Relaxed structures: GaTaO4

The amount of Ni in GaTaO4 was varied, by putting it in place of one Ga atom in cells of 48 and 24 atoms. In each cell the atoms and the lattice relaxed.

Ni substituting for Ga in GaTaO4 (P2/c), 12.5% Ni, spin-polarized, relaxed in r2SCAN:
{"group": "C2", "cell": {"a": 13.455, "b": 11.15, "c": 9.178, "beta": 132.34}, "sites": [["Ga", "2a", 0, 0.9555, 0], ["Ga", "2b", 0, 0.4556, 0.5], ["Ga", "2b", 0, 0.9562, 0.5], ["Ga", "4c", 0.25, 0.7944, 0.2502], ["Ga", "4c", 0.25, 0.2949, 0.2502], ["Ni", "2a", 0, 0.4542, 0], ["O", "4c", 0.0838, 0.5673, 0.9478], ["O", "4c", 0.084, 0.0684, 0.4479], ["O", "4c", 0.0841, 0.5678, 0.4477], ["O", "4c", 0.0846, 0.068, 0.9489], ["O", "4c", 0.0848, 0.818, 0.4705], ["O", "4c", 0.0852, 0.3184, 0.4707], ["O", "4c", 0.0854, 0.8174, 0.9708], ["O", "4c", 0.0858, 0.3178, 0.9719], ["O", "4c", 0.1642, 0.9322, 0.7788], ["O", "4c", 0.1644, 0.432, 0.7798], ["O", "4c", 0.1646, 0.9322, 0.2784], ["O", "4c", 0.1649, 0.1824, 0.3004], ["O", "4c", 0.1653, 0.682, 0.801], ["O", "4c", 0.1658, 0.1822, 0.8019], ["O", "4c", 0.1658, 0.6821, 0.3018], ["O", "4c", 0.1682, 0.4314, 0.2834], ["Ta", "4c", 0.0002, 0.7148, 0.2507], ["Ta", "4c", 0.0003, 0.2153, 0.2497], ["Ta", "4c", 0.2494, 0.0353, 0.9993], ["Ta", "4c", 0.2498, 0.0351, 0.5004]]}

Ni substituting for Ga in GaTaO4 (P2/c), 12.5% Ni, spin-polarized, relaxed in PBEsol (doubtful):
{"group": "C2", "cell": {"a": 13.468, "b": 11.147, "c": 9.176, "beta": 132.62}, "sites": [["Ga", "2a", 0, 0.9576, 0], ["Ga", "2b", 0, 0.456, 0.5], ["Ga", "2b", 0, 0.9546, 0.5], ["Ga", "4c", 0.2497, 0.2954, 0.7494], ["Ga", "4c", 0.2499, 0.2931, 0.2495], ["Ni", "2a", 0, 0.448, 0], ["O", "4c", 0.0843, 0.5688, 0.9482], ["O", "4c", 0.0849, 0.3176, 0.9708], ["O", "4c", 0.0849, 0.5687, 0.449], ["O", "4c", 0.0853, 0.0688, 0.949], ["O", "4c", 0.0853, 0.8193, 0.9712], ["O", "4c", 0.0854, 0.3186, 0.4698], ["O", "4c", 0.0856, 0.0683, 0.4508], ["O", "4c", 0.0873, 0.8183, 0.4714], ["O", "4c", 0.1575, 0.4343, 0.2668], ["O", "4c", 0.1643, 0.9313, 0.7788], ["O", "4c", 0.1646, 0.432, 0.7791], ["O", "4c", 0.165, 0.1819, 0.8003], ["O", "4c", 0.1651, 0.6818, 0.8014], ["O", "4c", 0.1652, 0.6823, 0.3002], ["O", "4c", 0.1655, 0.9327, 0.2819], ["O", "4c", 0.1665, 0.1807, 0.3038], ["Ta", "4c", 0, 0.2129, 0.2505], ["Ta", "4c", 0.0006, 0.7141, 0.7525], ["Ta", "4c", 0.248, 0.5355, 0.0002], ["Ta", "4c", 0.2481, 0.5358, 0.496]]}

Ni substituting for Ga in GaTaO4 (P2/c), 12.5% Ni, spin-polarized, relaxed in r2SCAN+rVV10:
{"group": "C2", "cell": {"a": 13.411, "b": 11.116, "c": 9.157, "beta": 132.29}, "sites": [["Ga", "2a", 0, 0.9558, 0], ["Ga", "2b", 0, 0.4557, 0.5], ["Ga", "2b", 0, 0.9563, 0.5], ["Ga", "4c", 0.25, 0.7943, 0.2502], ["Ga", "4c", 0.25, 0.7947, 0.7498], ["Ni", "2a", 0, 0.4542, 0], ["O", "4c", 0.0837, 0.5677, 0.9482], ["O", "4c", 0.0839, 0.0688, 0.4482], ["O", "4c", 0.084, 0.5682, 0.4481], ["O", "4c", 0.0846, 0.0685, 0.9492], ["O", "4c", 0.0852, 0.8184, 0.4708], ["O", "4c", 0.0856, 0.3188, 0.4709], ["O", "4c", 0.0857, 0.8179, 0.971], ["O", "4c", 0.086, 0.3183, 0.9721], ["O", "4c", 0.1638, 0.9317, 0.7785], ["O", "4c", 0.164, 0.4315, 0.7796], ["O", "4c", 0.1644, 0.9318, 0.2782], ["O", "4c", 0.165, 0.182, 0.3001], ["O", "4c", 0.1655, 0.6816, 0.8007], ["O", "4c", 0.1659, 0.6817, 0.3015], ["O", "4c", 0.1659, 0.1818, 0.8016], ["O", "4c", 0.1677, 0.431, 0.2831], ["Ta", "4c", 0.0002, 0.7151, 0.2507], ["Ta", "4c", 0.0003, 0.2156, 0.2498], ["Ta", "4c", 0.2495, 0.0349, 0.9993], ["Ta", "4c", 0.2499, 0.0348, 0.5004]]}

Ni substituting for Ga in GaTaO4 (P2/c), 25% Ni, spin-polarized, relaxed in r2SCAN:
24
Lattice="-4.5249 0 -4.9675 4.6408 0 -4.9931 -4.5828 -5.5745 0.0128" pbc="T T T"
Ta -2.19 -3.786 -8.709
Ga 0.11 -0.891 -8.716
O -3.439 -4.942 -7.892
O -3.248 -2.141 -7.863
O -1.168 -3.423 -7.053
O -0.958 -0.638 -7.077
Ni -4.51 -4.69 -6.213
Ta -2.213 -1.781 -6.224
O -3.274 -3.427 -5.382
O 1.313 -3.423 -5.398
O -3.469 -0.639 -5.371
O 1.103 -0.638 -5.373
O -1.003 -4.937 -4.592
O -1.192 -2.156 -4.57
O -5.773 -2.141 -4.562
O -5.581 -4.942 -4.533
Ta -2.248 -3.79 -3.729
Ga 0.035 -0.891 -3.735
O -3.493 -4.937 -2.866
O -3.304 -2.156 -2.888
O -1.222 -3.427 -2.076
O -1.027 -0.639 -2.087
Ga -4.568 -4.678 -1.232
Ta -2.283 -1.781 -1.234

Ni substituting for Ga in GaTaO4 (P2/c), 25% Ni, spin-polarized, relaxed in PBEsol (doubtful):
24
Lattice="-4.5504 0 -4.958 4.6098 0 -4.9315 -4.5801 -5.5706 -0.0132" pbc="T T T"
Ta -2.238 -3.781 -8.66
Ga 0.033 -0.899 -8.635
O -3.523 -4.901 -7.759
O -3.279 -2.156 -7.834
O -1.196 -3.414 -7.033
O -1.016 -0.634 -7.013
Ni -4.543 -4.755 -6.194
Ta -2.276 -1.809 -6.167
O -3.301 -3.408 -5.35
O 1.27 -3.414 -5.329
O -3.492 -0.613 -5.314
O 1.09 -0.634 -5.349
O -5.563 -4.901 -4.629
O -1.026 -4.946 -4.562
O -5.807 -2.156 -4.554
O -1.208 -2.15 -4.551
Ta -2.268 -3.785 -3.715
Ga 0.041 -0.899 -3.726
O -3.509 -4.946 -2.868
O -3.328 -2.15 -2.879
O -1.234 -3.408 -2.08
O -1.044 -0.613 -2.116
Ta -2.26 -1.809 -1.264
Ga -4.573 -4.666 -1.249

Ni substituting for Ga in GaTaO4 (P2/c), 25% Ni, spin-polarized, relaxed in r2SCAN+rVV10:
24
Lattice="-4.5091 0 -4.9515 4.6344 0 -4.986 -4.5717 -5.5576 0.0172" pbc="T T T"
Ta -2.176 -3.778 -8.687
Ga 0.118 -0.89 -8.696
O -3.423 -4.931 -7.866
O -3.236 -2.138 -7.842
O -0.95 -0.63 -7.062
O -1.155 -3.408 -7.034
Ni -4.493 -4.674 -6.194
Ta -2.201 -1.772 -6.207
O -3.265 -3.413 -5.367
O 1.311 -3.408 -5.387
O -3.454 -0.633 -5.351
O 1.106 -0.63 -5.36
O -0.998 -4.928 -4.584
O -1.181 -2.154 -4.557
O -5.564 -4.931 -4.521
O -5.751 -2.138 -4.545
Ta -2.239 -3.783 -3.718
Ga 0.039 -0.89 -3.726
O -3.479 -4.928 -2.852
O -3.297 -2.154 -2.879
O -1.213 -3.413 -2.069
O -1.024 -0.633 -2.085
Ga -4.556 -4.662 -1.225
Ta -2.277 -1.772 -1.229

Ni substituting for Ga in GaTaO4 (P2/c), 25% Ni, spin-polarized, relaxed in HSE06 (doubtful):
24
Lattice="-4.5681 0 -4.962 4.6036 0 -4.9134 -4.5859 -5.5749 -0.0243" pbc="T T T"
Ta -2.262 -3.777 -8.653
Ga 0.008 -0.908 -8.626
O -3.548 -4.899 -7.752
O -3.295 -2.156 -7.825
O -1.219 -3.424 -7.032
O -1.032 -0.643 -7.01
Ni -4.564 -4.756 -6.196
Ta -2.29 -1.803 -6.16
O -3.302 -3.41 -5.344
O 1.263 -3.424 -5.313
O -3.513 -0.621 -5.319
O 1.077 -0.643 -5.334
O -5.579 -4.899 -4.641
O -1.033 -4.946 -4.555
O -5.833 -2.156 -4.568
O -1.224 -2.144 -4.551
Ta -2.28 -3.793 -3.715
Ga 0.036 -0.908 -3.718
O -3.527 -4.946 -2.876
O -3.335 -2.144 -2.88
O -1.257 -3.41 -2.087
O -1.046 -0.621 -2.112
Ga -4.581 -4.666 -1.259
Ta -2.269 -1.803 -1.271
